Relaxed structures from a DFT study of gaseous FeOF; name: fluorooxoiron

They can include metastable forms and fragments. An ion may have rearranged or come apart. Learned potentials proposed many of the starting structures.

The neutral form of FeOF (1 F, 1 Fe and 1 O atoms, sextet), relaxed in ωB97X-D3(BJ):
3
pbc="F F F"
Fe -0.06 -0.025 -0.011
O -0.906 -1.374 -0.365
F 0.965 1.399 0.376

The cation of FeOF (1 F, 1 Fe and 1 O atoms, charge +1, quintet), relaxed in ωB97X-D3(BJ):
3
pbc="F F F"
Fe 0.24 -0.273 0.506
O -1.004 -0.842 -0.241
F 0.765 1.115 -0.265

The anion of FeOF (1 F, 1 Fe and 1 O atoms, charge -1, quintet), relaxed in ωB97X-D3(BJ):
3
pbc="F F F"
Fe -0.045 -0.02 -0.047
O -1.153 -0.501 -1.202
F 1.198 0.521 1.248
